Relaxed surfaces of SbSr3I3 (I4132)

Miller indices refer to the conventional cell with roughly a = 13.5 Å. A slab's termination, or an adsorbate's site, needn't be the most stable one. Unless it was free, the lattice is the bulk crystal's, which may come from another functional.

A (100) slab (24 I, 8 Sb and 24 Sr atoms), relaxed in r2SCAN:
56
Lattice="13.4296 0 0 0 13.4296 0 0 0 25.6749" pbc="T T F"
I 1.622 8.48 7.444
I 11.808 11.664 7.444
I 8.328 1.7 7.682
I 5.102 5.015 7.682
Sb 8.434 8.392 7.67
Sr 5.161 8.546 7.739
Sr 8.269 11.599 7.739
Sb 4.996 11.752 7.67
I 1.613 1.578 7.878
I 11.816 5.137 7.878
Sr 11.653 8.426 7.892
Sr 1.776 11.718 7.892
Sr 4.932 1.522 7.969
Sr 8.497 5.193 7.969
Sr 8.382 8.303 10.964
Sr 5.048 11.841 10.964
Sr 8.295 1.787 11.129
Sr 5.135 4.928 11.129
I 4.998 8.38 11.088
I 8.431 11.764 11.088
Sr 1.769 1.673 11.247
Sb 5.04 1.671 11.172
I 11.735 1.653 11.167
Sb 8.39 5.043 11.172
Sr 11.661 5.042 11.247
I 1.694 5.062 11.167
I 11.772 8.453 11.228
I 1.658 11.692 11.228
Sr 4.946 1.673 14.428
Sr 8.484 5.042 14.428
I 8.373 8.453 14.447
I 5.057 11.692 14.447
Sb 1.675 1.671 14.503
I 8.409 1.653 14.508
Sr 11.85 1.787 14.546
Sr 1.58 4.928 14.546
Sb 11.755 5.043 14.503
I 5.021 5.062 14.508
I 1.716 8.38 14.587
I 11.713 11.764 14.587
Sr 11.762 8.303 14.711
Sr 1.667 11.841 14.711
Sr 1.783 1.522 17.706
Sr 11.647 5.193 17.706
I 5.102 1.578 17.797
I 8.328 5.137 17.797
Sr 8.491 8.426 17.783
Sr 4.938 11.718 17.783
Sr 1.554 8.546 17.936
Sr 11.875 11.599 17.936
I 11.817 1.7 17.993
I 1.613 5.015 17.993
Sb 11.711 8.392 18.004
Sb 1.719 11.752 18.004
I 5.093 8.48 18.231
I 8.336 11.664 18.231

A (110) slab (24 I, 8 Sb and 24 Sr atoms), relaxed in r2SCAN:
56
Lattice="11.6304 0 0 -3.8768 10.9652 0 0 0 34.4204" pbc="T T F"
I 6.327 1.553 7.403
I -0.682 6.946 7.678
Sr 0.974 9.776 7.999
I 6.804 5.511 10.032
I 2.961 8.172 10.085
Sb -0.97 10.955 10.091
Sr 4.847 2.566 10.161
I 10.529 2.796 10.157
Sr -2.649 8.227 10.158
Sr 0.834 5.462 10.306
Sr 1.043 1.421 12.275
Sb 2.935 4.098 12.367
I 6.784 9.561 12.366
I 6.84 1.309 12.525
Sr 4.873 6.704 12.528
Sb -0.976 6.859 12.538
Sr 0.824 9.57 12.45
Sr 8.727 4.222 12.556
Sr 4.823 2.861 14.745
Sr 1.003 5.443 14.684
Sb 6.769 5.474 14.849
Sr 8.685 8.117 14.785
I 2.919 8.223 14.839
I 2.838 0.038 14.855
I -0.949 2.706 14.866
I 6.766 1.34 17.2
I 2.885 4.084 17.22
Sr 8.608 4.181 17.199
I -0.942 6.847 17.208
Sr 4.95 6.768 17.221
I 6.769 9.618 17.212
I -0.974 2.751 19.582
Sb 6.782 5.465 19.571
I 2.867 8.231 19.554
Sr 8.634 8.153 19.636
I -0.91 10.912 19.565
Sr 8.674 0.019 19.736
Sr 4.966 2.76 19.675
I 2.831 4.143 21.895
Sr 8.573 4.088 21.892
Sr 4.948 6.893 21.864
Sb 6.792 9.59 21.883
Sr 0.994 1.225 21.97
Sb 6.762 1.392 22.053
I -1.001 6.842 22.055
Sr 0.992 9.681 22.145
Sr 4.872 10.831 24.114
Sr 4.68 2.683 24.26
I 10.595 2.775 24.335
I 3.003 8.117 24.263
Sr -2.991 8.469 24.262
Sb -0.979 10.961 24.329
I 6.805 5.51 24.388
Sr 1.138 1.435 26.422
I 6.776 9.896 26.742
I 3.232 3.742 27.018

A (310) slab (36 I, 12 Sb and 36 Sr atoms), relaxed in r2SCAN:
84
Lattice="13.4296 0 0 -6.7148 21.234 0 0 0 28.1781" pbc="T T F"
I 1.748 6.696 7.542
I 8.355 6.571 7.675
Sr 5.041 6.754 7.868
I -1.739 20.439 8.293
I -1.774 9.855 8.492
Sb 5.08 9.776 8.688
Sr 1.782 9.819 8.789
I 5.326 19.972 8.804
Sr 8.289 9.684 8.866
Sr -4.835 20.341 9.008
I 8.439 12.877 9.557
Sb 1.682 2.122 9.732
I 8.434 2.094 9.71
Sr 4.902 2.121 9.828
Sb 1.603 12.854 9.821
Sr 11.916 1.926 9.923
Sr 4.879 12.723 9.854
Sr -1.608 12.745 10.013
Sr 1.759 5.228 10.577
I 11.733 5.234 10.704
Sb 5.032 5.3 10.719
Sr 8.293 5.301 10.841
I 4.963 15.938 10.96
I -1.79 15.839 11.124
Sr 1.537 15.759 11.151
Sr 5.013 8.472 11.71
I 1.646 8.507 11.88
I 8.408 8.522 11.979
I 1.671 19.097 11.977
I -4.954 19.078 12.057
Sr 5.064 19.164 12.102
Sr 1.588 1.185 12.871
Sr 1.676 11.816 12.942
I 5.051 1.043 12.979
Sb 11.758 1.056 13.016
Sr 8.503 1.17 12.994
I 5.054 11.689 13.048
I -1.717 11.603 13.156
Sr 5.114 4.319 13.848
Sr 11.638 4.183 13.941
Sb 8.381 4.284 13.94
I 1.65 4.373 13.917
Sb 1.667 14.827 14.238
Sr 4.924 14.928 14.237
I 8.365 14.737 14.261
Sr -1.601 14.791 14.33
I 4.998 7.507 15.022
I -1.661 7.422 15.13
Sr 8.391 7.295 15.237
Sr 1.788 17.941 15.184
I -1.663 18.068 15.199
Sb 5.043 18.054 15.162
Sr -5.127 17.926 15.307
I 1.76 0.033 16.121
Sr 5.064 21.181 16.076
I 8.385 0.014 16.201
I 1.693 10.588 16.199
I 8.361 10.604 16.298
Sr -1.701 10.638 16.469
Sr 8.251 3.352 17.027
I 4.925 3.272 17.054
I 11.678 3.173 17.219
Sr 1.578 13.81 17.337
Sb -1.683 13.811 17.459
I 5.018 13.877 17.474
Sr 8.474 13.883 17.601
Sr 5.107 6.365 18.165
Sr -1.836 6.388 18.325
Sr 5.201 17.185 18.255
Sb 8.318 6.257 18.357
Sb -5.033 16.989 18.446
Sr -1.812 16.99 18.35
I 1.719 17.016 18.468
I 1.724 6.234 18.621
Sr -4.835 20.004 19.17
Sr 1.575 9.427 19.312
Sr 8.496 9.291 19.389
I 5.326 20.372 19.374
Sb -1.635 9.335 19.49
I 4.941 9.256 19.686
I -1.739 19.906 19.885
Sr -1.674 12.356 20.31
I 1.64 12.54 20.503
I 8.463 12.415 20.636

A (411) slab (48 I, 16 Sb and 48 Sr atoms), relaxed in r2SCAN with the first 56 atoms held:
112
Lattice="18.9923 0 0 -9.4962 20.1444 0 0 0 30.4823" pbc="T T F"
Sr 0.072 18.432 12.352
Sr -4.82 18.567 12.4
Sb 0 8.393 12.471
I 4.776 8.393 12.471
I 9.468 8.393 12.471
Sb 14.244 8.393 12.471
Sr 4.676 18.364 12.543
Sr 9.568 18.499 12.591
Sr 2.302 10.598 13.143
I 16.604 0.579 13.249
Sr -2.374 10.497 13.215
Sb 2.374 0.56 13.263
I 7.136 0.566 13.286
I 11.87 0.586 13.272
Sr 11.942 10.53 13.334
I -4.734 12.89 14.04
I 9.482 12.863 14.031
Sr 0.143 2.798 14.054
Sr 4.605 2.798 14.054
I -0.014 12.877 14.078
I 4.762 12.85 14.068
Sb 2.374 5.036 14.845
I 7.136 5.029 14.822
I 11.87 5.01 14.836
Sr 2.446 15.21 14.774
I 16.604 5.016 14.86
Sr 7.122 15.243 14.893
Sr 11.799 15.142 14.965
Sr 0.072 7.241 15.517
Sr 14.173 7.376 15.565
I -4.72 17.347 15.637
I -0.028 17.347 15.637
Sb 4.748 17.347 15.637
Sb 9.496 17.347 15.637
Sr 4.676 7.173 15.709
Sr 9.568 7.308 15.756
Sr -7.194 19.551 16.309
I 2.374 9.539 16.438
I 7.108 9.532 16.414
Sb 11.87 9.513 16.428
Sr 7.122 19.45 16.38
I -2.36 9.519 16.452
Sr 2.446 19.483 16.5
I -0.014 1.685 17.243
I 4.762 1.659 17.234
I 9.482 1.672 17.196
I 14.258 1.699 17.206
Sr -4.891 11.751 17.22
Sr 9.64 11.751 17.22
Sr 2.446 4.018 17.939
I -2.36 13.983 17.987
I 2.374 13.963 18.002
I 7.108 13.969 18.025
Sb 11.87 13.989 18.011
Sr 11.799 3.951 18.13
Sr 7.122 4.052 18.059
I -0.165 15.447 7.685
I -2.367 7.726 8.419
Sr -2.333 17.813 8.681
Sr 2.156 17.574 8.761
Sb -4.714 19.743 9.317
Sb 0.077 19.82 9.335
I 4.719 19.639 9.366
Sr 14.29 9.718 9.608
Sr 0.074 9.786 9.564
Sr 7.155 1.622 10.105
I 11.747 11.453 10.082
Sb 2.411 11.755 10.068
I -2.427 11.965 10.112
Sr 11.844 1.703 10.176
Sr 2.693 1.653 10.258
I 9.633 4.113 10.524
I 14.086 4.208 10.522
I 0.116 3.972 10.774
Sr 0.24 14.019 10.77
I 4.825 4.111 10.881
Sr 4.496 13.878 10.976
Sr -2.385 6.3 11.609
I 7.116 16.192 11.595
I -2.353 16.238 11.659
Sb 2.417 16.249 11.665
Sr 11.825 6.245 11.821
I -7.135 16.228 11.832
Sr 2.396 6.272 11.925
I 14.265 6.148 18.63
Sr -4.733 16.186 18.645
Sr 0.09 16.198 18.738
Sr 4.623 16.283 18.663
Sb 4.749 6.138 18.831
Sb 9.464 6.182 18.848
I 0.086 6.41 18.763
Sr 9.624 16.292 18.787
Sr 11.897 8.29 19.361
Sr 2.573 8.363 19.431
I -6.923 18.47 19.461
Sb 2.322 18.288 19.577
Sr 7.052 8.235 19.739
I 7.048 18.478 19.654
I -2.318 18.022 20.031
Sr 9.683 0.4 20.311
Sr 13.86 0.475 20.328
I 9.449 10.517 20.449
I -5.028 10.672 20.567
Sr 11.595 12.885 20.946
I 4.648 10.187 20.955
I 7.023 2.486 21.109
Sb 11.796 2.668 21.16
I 2.162 3.133 21.171
Sr 9.521 4.683 21.7
Sr 4.775 4.764 21.679
I 9.812 15.26 21.963
I 7.109 6.687 22.922
